Relaxed structures: SrMg2P2O8

In SrMg2P2O8, every Sr atom was replaced by Ca or Ba. Each began in the structure of SrMg2P2O8, and the atoms and the lattice relaxed within its symmetry.

SrMg2P2O8 (P-3), relaxed in optB88-vdW (VASP):
{"group": "P-3", "cell": {"a": 5.253, "c": 7.845}, "sites": [["Mg", "2d", "1/3", "2/3", 0.3026], ["O", "2d", "1/3", "2/3", 0.5437], ["O", "6g", 0.0368, 0.4107, 0.8063], ["P", "2d", "1/3", "2/3", 0.7372], ["Sr", "1a", 0, 0, 0]]}

SrMg2P2O8 (P-3), relaxed in mBEEF (VASP):
{"group": "P-3", "cell": {"a": 5.242, "c": 7.857}, "sites": [["Mg", "2d", "1/3", "2/3", 0.3045], ["O", "2d", "1/3", "2/3", 0.5437], ["O", "6g", 0.0385, 0.4159, 0.8025], ["P", "2d", "1/3", "2/3", 0.7345], ["Sr", "1a", 0, 0, 0]]}

SrMg2P2O8 (P-3), relaxed in r2SCAN+D4 (our DFT code):
{"group": "P-3", "cell": {"a": 5.218, "c": 7.82}, "sites": [["Mg", "2d", "1/3", "2/3", 0.3036], ["O", "2d", "1/3", "2/3", 0.5442], ["O", "6g", 0.0369, 0.4113, 0.8056], ["P", "2d", "1/3", "2/3", 0.7372], ["Sr", "1a", 0, 0, 0]]}

SrMg2P2O8 (P-3), relaxed in WC (SIESTA):
{"group": "P-3", "cell": {"a": 5.208, "c": 7.926}, "sites": [["Mg", "2d", "1/3", "2/3", 0.3086], ["O", "2d", "1/3", "2/3", 0.5493], ["O", "6g", 0.0332, 0.4066, 0.8103], ["P", "2d", "1/3", "2/3", 0.7418], ["Sr", "1a", 0, 0, 0]]}

CaMg2P2O8 (P-3), relaxed in optB88-vdW (VASP):
{"group": "P-3", "cell": {"a": 5.167, "c": 7.568}, "sites": [["Ca", "1a", 0, 0, 0], ["Mg", "2d", "1/3", "2/3", 0.2942], ["O", "2d", "1/3", "2/3", 0.5442], ["O", "6g", 0.0406, 0.3926, 0.8151], ["P", "2d", "1/3", "2/3", 0.7445]]}

CaMg2P2O8 (P-3), relaxed in mBEEF (VASP):
{"group": "P-3", "cell": {"a": 5.161, "c": 7.61}, "sites": [["Ca", "1a", 0, 0, 0], ["Mg", "2d", "1/3", "2/3", 0.2976], ["O", "2d", "1/3", "2/3", 0.5447], ["O", "6g", 0.0416, 0.3992, 0.8107], ["P", "2d", "1/3", "2/3", 0.7416]]}

CaMg2P2O8 (P-3), relaxed in r2SCAN+D4 (our DFT code):
{"group": "P-3", "cell": {"a": 5.135, "c": 7.551}, "sites": [["Ca", "1a", 0, 0, 0], ["Mg", "2d", "1/3", "2/3", 0.2955], ["O", "2d", "1/3", "2/3", 0.5447], ["O", "6g", 0.0406, 0.3936, 0.8142], ["P", "2d", "1/3", "2/3", 0.7443]]}

CaMg2P2O8 (P-3), relaxed in WC (SIESTA):
{"group": "P-3", "cell": {"a": 5.131, "c": 7.67}, "sites": [["Ca", "1a", 0, 0, 0], ["Mg", "2d", "1/3", "2/3", 0.3006], ["O", "2d", "1/3", "2/3", 0.5497], ["O", "6g", 0.0375, 0.389, 0.8181], ["P", "2d", "1/3", "2/3", 0.7485]]}

BaMg2P2O8 (P-3), relaxed in r2SCAN (our DFT code):
{"group": "P-3", "cell": {"a": 5.339, "c": 8.069}, "sites": [["Ba", "1a", 0, 0, 0], ["Mg", "2d", "1/3", "2/3", 0.3099], ["O", "2d", "1/3", "2/3", 0.5436], ["O", "6g", 0.0337, 0.4382, 0.7984], ["P", "2d", "1/3", "2/3", 0.7309]]}

BaMg2P2O8 (P-3), relaxed in optB88-vdW (VASP):
{"group": "P-3", "cell": {"a": 5.349, "c": 8.066}, "sites": [["Ba", "1a", 0, 0, 0], ["Mg", "2d", "1/3", "2/3", 0.3087], ["O", "2d", "1/3", "2/3", 0.5431], ["O", "6g", 0.0335, 0.4339, 0.7997], ["P", "2d", "1/3", "2/3", 0.7315]]}

BaMg2P2O8 (P-3), relaxed in mBEEF (VASP):
{"group": "P-3", "cell": {"a": 5.341, "c": 8.079}, "sites": [["Ba", "1a", 0, 0, 0], ["Mg", "2d", "1/3", "2/3", 0.3102], ["O", "2d", "1/3", "2/3", 0.543], ["O", "6g", 0.0353, 0.4397, 0.7957], ["P", "2d", "1/3", "2/3", 0.7287]]}

BaMg2P2O8 (P-3), relaxed in r2SCAN+D4 (our DFT code):
{"group": "P-3", "cell": {"a": 5.323, "c": 8.04}, "sites": [["Ba", "1a", 0, 0, 0], ["Mg", "2d", "1/3", "2/3", 0.3097], ["O", "2d", "1/3", "2/3", 0.5436], ["O", "6g", 0.0332, 0.4372, 0.7992], ["P", "2d", "1/3", "2/3", 0.7315]]}

BaMg2P2O8 (P-3), relaxed in WC (SIESTA):
{"group": "P-3", "cell": {"a": 5.309, "c": 8.108}, "sites": [["Ba", "1a", 0, 0, 0], ["Mg", "2d", "1/3", "2/3", 0.314], ["O", "2d", "1/3", "2/3", 0.5489], ["O", "6g", 0.029, 0.4334, 0.8058], ["P", "2d", "1/3", "2/3", 0.7373]]}

CaMg2P2O8 (P-3), held on the lattice of SrMg2P2O8, relaxed in r2SCAN (our DFT code):
{"group": "P-3", "cell": {"a": 5.234, "c": 7.845}, "sites": [["Ca", "1a", 0, 0, 0], ["Mg", "2d", "1/3", "2/3", 0.3018], ["O", "2d", "1/3", "2/3", 0.5467], ["O", "6g", 0.0421, 0.4001, 0.8079], ["P", "2d", "1/3", "2/3", 0.7401]]}

CaMg2P2O8 (P-3), held on the lattice of SrMg2P2O8, relaxed in PBEsol (our DFT code):
{"group": "P-3", "cell": {"a": 5.226, "c": 7.861}, "sites": [["Ca", "1a", 0, 0, 0], ["Mg", "2d", "1/3", "2/3", 0.3022], ["O", "2d", "1/3", "2/3", 0.5474], ["O", "6g", 0.0414, 0.3969, 0.8093], ["P", "2d", "1/3", "2/3", 0.7412]]}

CaMg2P2O8 (P-3), held on the lattice of SrMg2P2O8, relaxed in optB88-vdW (VASP):
{"group": "P-3", "cell": {"a": 5.253, "c": 7.845}, "sites": [["Ca", "1a", 0, 0, 0], ["Mg", "2d", "1/3", "2/3", 0.3005], ["O", "2d", "1/3", "2/3", 0.5463], ["O", "6g", 0.0417, 0.3979, 0.8093], ["P", "2d", "1/3", "2/3", 0.7408]]}

CaMg2P2O8 (P-3), held on the lattice of SrMg2P2O8, relaxed in mBEEF (VASP):
{"group": "P-3", "cell": {"a": 5.241, "c": 7.857}, "sites": [["Ca", "1a", 0, 0, 0], ["Mg", "2d", "1/3", "2/3", 0.3024], ["O", "2d", "1/3", "2/3", 0.5457], ["O", "6g", 0.0429, 0.4043, 0.805], ["P", "2d", "1/3", "2/3", 0.7372]]}

CaMg2P2O8 (P-3), held on the lattice of SrMg2P2O8, relaxed in HSE06 (VASP):
{"group": "P-3", "cell": {"a": 5.237, "c": 7.857}, "sites": [["Ca", "1a", 0, 0, 0], ["Mg", "2d", "1/3", "2/3", 0.3025], ["O", "2d", "1/3", "2/3", 0.5466], ["O", "6g", 0.0429, 0.4023, 0.8062], ["P", "2d", "1/3", "2/3", 0.7387]]}

CaMg2P2O8 (P-3), held on the lattice of SrMg2P2O8, relaxed in WC (SIESTA):
{"group": "P-3", "cell": {"a": 5.208, "c": 7.925}, "sites": [["Ca", "1a", 0, 0, 0], ["Mg", "2d", "1/3", "2/3", 0.3055], ["O", "2d", "1/3", "2/3", 0.5513], ["O", "6g", 0.0389, 0.393, 0.8127], ["P", "2d", "1/3", "2/3", 0.7448]]}
